Relaxed structures: Fm-3m BaF2(110) on Pnma GeS(100)

3 cells of BaF2(110) on 5 of GeS(100), with [1-10] along [001]; the film is strained by +1.3% and −2.5% in the plane and +0.7% along its normal. The learned potential PET-MAD placed the film on the substrate, for up to three pairs of terminations. DFT then relaxed up to 6 Å on each side of the interface, with the rest of the substrate held and the rest of the film rigid, and the same atoms of each slab alone.

The interface (27 Ba, 54 F, 50 Ge and 50 S atoms), relaxed in r2SCAN+rVV10:
181
Lattice="0 4.4093 0 -18.0104 0 0 0 0 57.6" pbc="T T F"
Ge -15.31 2.646 6.713
Ge -11.707 2.646 6.713
Ge -8.105 2.646 6.713
Ge -4.503 2.646 6.713
Ge -0.901 2.646 6.713
S -17.108 4.247 7.023
S -13.505 4.247 7.023
S -9.903 4.247 7.023
S -6.301 4.247 7.023
S -2.699 4.247 7.023
S -15.305 2.056 9.055
S -11.703 2.056 9.055
S -8.101 2.056 9.055
S -4.499 2.056 9.055
S -0.897 2.056 9.055
Ge -17.107 0.457 9.356
Ge -13.505 0.457 9.356
Ge -9.902 0.457 9.356
Ge -6.3 0.457 9.356
Ge -2.698 0.457 9.356
Ge -15.309 3.83 12.077
Ge -11.707 3.83 12.077
Ge -8.105 3.83 12.077
Ge -4.503 3.83 12.077
Ge -0.901 3.83 12.077
S -17.11 2.235 12.373
S -13.508 2.235 12.373
S -9.906 2.235 12.373
S -6.304 2.235 12.373
S -2.702 2.235 12.373
S -15.309 0.03 14.443
S -11.707 0.03 14.443
S -8.105 0.03 14.443
S -4.503 0.03 14.443
S -0.901 0.03 14.443
Ge -17.11 1.626 14.738
Ge -13.508 1.626 14.738
Ge -9.906 1.626 14.738
Ge -6.304 1.626 14.738
Ge -2.702 1.626 14.738
Ge -15.309 2.784 17.337
Ge -11.707 2.784 17.337
Ge -8.105 2.784 17.337
Ge -4.503 2.784 17.337
Ge -0.901 2.784 17.337
S -17.11 4.379 17.632
S -13.508 4.379 17.632
S -9.906 4.379 17.632
S -6.304 4.379 17.632
S -2.702 4.379 17.632
S -15.309 2.174 19.702
S -11.707 2.174 19.702
S -8.105 2.174 19.702
S -4.503 2.174 19.702
S -0.901 2.174 19.702
Ge -17.11 0.579 19.997
Ge -13.508 0.579 19.997
Ge -9.906 0.579 19.997
Ge -6.304 0.579 19.997
Ge -2.702 0.579 19.997
Ge -15.309 3.83 22.596
Ge -11.707 3.83 22.596
Ge -8.105 3.83 22.596
Ge -4.503 3.83 22.596
Ge -0.901 3.83 22.596
S -17.11 2.235 22.892
S -13.508 2.235 22.892
S -9.906 2.235 22.892
S -6.304 2.235 22.892
S -2.702 2.235 22.892
S -15.309 0.03 24.961
S -11.707 0.03 24.961
S -8.105 0.03 24.961
S -4.503 0.03 24.961
S -0.901 0.03 24.961
Ge -17.11 1.626 25.257
Ge -13.508 1.626 25.257
Ge -9.906 1.626 25.257
Ge -6.304 1.626 25.257
Ge -2.702 1.626 25.257
Ge -15.294 2.705 27.948
Ge -11.709 2.729 27.933
Ge -8.118 2.702 27.945
Ge -4.476 2.735 27.937
Ge -0.926 2.735 27.94
S -17.104 4.32 28.168
S -13.513 4.312 28.229
S -9.9 4.309 28.221
S -6.31 4.317 28.17
S -2.701 4.331 28.278
S -15.317 2.093 30.328
S -11.706 2.053 30.297
S -8.096 2.09 30.327
S -4.512 2.095 30.297
S -0.889 2.1 30.3
Ge -17.101 0.489 30.49
Ge -6.314 0.486 30.495
Ge -13.536 0.476 30.619
Ge -9.876 0.473 30.605
Ge -2.699 0.506 30.694
F -1.091 0.846 33.34
F -4.198 0.86 33.337
F -13.09 1.011 33.348
F -16.234 0.862 33.401
F -7.065 0.878 33.402
F -10.217 1.013 33.352
Ba -17.656 3.055 33.417
Ba -5.645 3.069 33.421
Ba -11.652 3.194 33.435
Ba -14.661 0.917 35.472
Ba -8.642 0.923 35.473
Ba -2.644 0.869 35.456
F -16.158 3.106 35.532
F -13.149 3.136 35.526
F -10.153 3.141 35.526
F -7.145 3.114 35.533
F -4.148 3.076 35.52
F -1.141 3.073 35.519
F -16.155 0.897 37.71
F -13.151 0.912 37.709
F -10.151 0.913 37.709
F -7.147 0.899 37.71
F -4.144 0.891 37.703
F -1.147 0.89 37.704
Ba -17.658 3.099 37.722
Ba -11.651 3.116 37.727
Ba -5.644 3.1 37.723
Ba -14.653 0.9 39.906
Ba -8.649 0.9 39.906
Ba -2.646 0.9 39.906
F -16.153 3.105 39.906
F -13.152 3.105 39.906
F -10.15 3.105 39.906
F -7.148 3.105 39.906
F -4.146 3.105 39.906
F -1.145 3.105 39.906
F -16.153 0.9 42.098
F -13.152 0.9 42.098
F -10.15 0.9 42.098
F -7.148 0.9 42.098
F -4.146 0.9 42.098
F -1.145 0.9 42.098
Ba -17.654 3.105 42.098
Ba -11.651 3.105 42.098
Ba -5.647 3.105 42.098
Ba -14.653 0.9 44.289
Ba -8.649 0.9 44.289
Ba -2.646 0.9 44.289
F -16.153 3.105 44.289
F -13.152 3.105 44.289
F -10.15 3.105 44.289
F -7.148 3.105 44.289
F -4.146 3.105 44.289
F -1.145 3.105 44.289
F -16.149 0.899 46.502
F -13.152 0.897 46.501
F -10.146 0.899 46.502
F -7.149 0.897 46.501
F -4.142 0.899 46.502
F -1.145 0.897 46.501
Ba -17.654 3.104 46.472
Ba -11.65 3.104 46.472
Ba -5.647 3.104 46.472
F -16.162 3.101 48.684
F -13.142 3.101 48.685
F -10.158 3.101 48.684
F -7.138 3.101 48.685
F -4.155 3.101 48.684
F -1.135 3.101 48.685
Ba -14.652 0.896 48.75
Ba -8.649 0.896 48.75
Ba -2.645 0.896 48.75
F -16.256 0.893 50.826
F -13.046 0.892 50.827
F -10.253 0.893 50.826
F -7.043 0.892 50.827
F -4.25 0.893 50.826
F -1.039 0.892 50.827
Ba -17.654 3.097 50.754
Ba -11.65 3.097 50.754
Ba -5.647 3.097 50.754

The strained slab of Fm-3m BaF2(110) alone (27 Ba and 54 F atoms), relaxed in r2SCAN+rVV10:
81
Lattice="0 4.4093 0 -18.0104 0 0 0 0 30.72" pbc="T T F"
F -16.244 0.885 6.644
F -13.061 0.886 6.646
F -10.242 0.886 6.644
F -7.057 0.885 6.644
F -4.238 0.885 6.644
F -1.054 0.884 6.644
Ba -17.654 3.088 6.7
Ba -11.652 3.091 6.7
Ba -5.648 3.089 6.699
Ba -14.653 0.887 8.72
Ba -8.65 0.887 8.719
Ba -2.646 0.886 8.718
F -16.164 3.091 8.779
F -13.142 3.091 8.779
F -10.16 3.091 8.778
F -7.138 3.091 8.778
F -4.157 3.091 8.778
F -1.135 3.09 8.778
F -16.154 0.888 10.966
F -13.153 0.889 10.966
F -10.15 0.889 10.966
F -7.149 0.888 10.966
F -4.147 0.888 10.966
F -1.146 0.888 10.966
Ba -17.656 3.093 10.99
Ba -11.651 3.093 10.99
Ba -5.648 3.093 10.989
Ba -14.654 0.89 13.17
Ba -8.65 0.89 13.17
Ba -2.647 0.89 13.17
F -16.155 3.095 13.17
F -13.153 3.095 13.17
F -10.151 3.095 13.17
F -7.149 3.095 13.17
F -4.148 3.095 13.17
F -1.146 3.095 13.17
F -16.155 0.89 15.362
F -13.153 0.89 15.362
F -10.151 0.89 15.362
F -7.149 0.89 15.362
F -4.148 0.89 15.362
F -1.146 0.89 15.362
Ba -17.655 3.095 15.362
Ba -11.652 3.095 15.362
Ba -5.649 3.095 15.362
Ba -14.654 0.89 17.553
Ba -8.65 0.89 17.553
Ba -2.647 0.89 17.553
F -16.155 3.095 17.553
F -13.153 3.095 17.553
F -10.151 3.095 17.553
F -7.149 3.095 17.553
F -4.148 3.095 17.553
F -1.146 3.095 17.553
Ba -17.655 3.094 19.736
Ba -11.652 3.094 19.736
Ba -5.648 3.094 19.736
F -16.15 0.889 19.766
F -13.153 0.887 19.765
F -10.147 0.889 19.766
F -7.15 0.887 19.765
F -4.144 0.889 19.766
F -1.146 0.887 19.765
F -16.163 3.091 21.948
F -13.143 3.091 21.949
F -10.159 3.091 21.948
F -7.139 3.091 21.949
F -4.156 3.091 21.948
F -1.136 3.091 21.949
Ba -14.653 0.886 22.014
Ba -8.65 0.886 22.014
Ba -2.646 0.886 22.014
Ba -17.655 3.087 24.018
Ba -11.652 3.087 24.018
Ba -5.648 3.087 24.018
F -16.258 0.883 24.09
F -13.047 0.882 24.09
F -10.254 0.883 24.09
F -7.044 0.882 24.09
F -4.251 0.883 24.09
F -1.04 0.882 24.09
